Relaxed surfaces of CuVO3 (R-3)

Miller indices refer to the conventional cell with roughly a = 4.9 Å, c = 14.1 Å. A slab's termination, or an adsorbate's site, needn't be the most stable one. Unless it was free, the lattice is the bulk crystal's, which may come from another functional.

A (0001) slab with CO added as an adsorbate (CCu4O13V4), relaxed in r2SCAN+U with the first 6 atoms held:
22
Lattice="4.9319 0 0 -2.4659 4.2711 0 0 0 23.2225" pbc="T T F"
Cu 0.011 0.06 6.53
O 1.851 0.083 6.938
O -0.92 1.637 6.955
O 1.595 2.726 6.957
V 0.023 2.91 7.709
V 2.475 1.463 8.29
O 3.145 0.015 9.093
O 0.891 1.619 9.084
O -1.525 2.77 9.068
Cu 0.03 0.022 10.015
Cu 0.035 2.882 10.722
O 1.577 0.155 11.636
O 4.098 1.278 11.604
O 1.864 2.888 11.61
V 2.527 1.451 12.41
V 0.059 0.017 13.015
O 3.402 0.132 13.714
O 0.928 1.339 13.732
O 3.213 2.856 13.734
Cu 0.049 2.858 14.683
C 0.096 3.001 16.457
O 0.147 3.156 17.583

A (0001) slab with H2O added as an adsorbate (Cu4H2O13V4), relaxed in r2SCAN+U with the first 6 atoms held:
23
Lattice="4.9319 0 0 -2.4659 4.2711 0 0 0 23.2225" pbc="T T F"
Cu 0.011 0.06 6.53
O 1.851 0.083 6.938
O -0.92 1.637 6.955
O 1.595 2.726 6.957
V 0.023 2.91 7.709
V 2.475 1.463 8.29
O -1.546 2.771 9.04
O 3.13 0.016 9.125
O 0.897 1.605 9.053
Cu 0.133 0.096 9.979
Cu 0.196 3.493 10.918
O 1.821 0.821 11.814
O -0.619 1.99 11.795
O 2.104 3.567 11.761
V 2.743 2.093 12.598
V 0.261 0.721 13.119
O 3.602 0.869 13.885
O 1.156 1.994 13.889
O -1.567 3.556 13.99
Cu 0.199 3.552 14.656
H 2.372 3.418 15.542
O 1.633 3.536 16.182
H 4.212 0.166 16.508
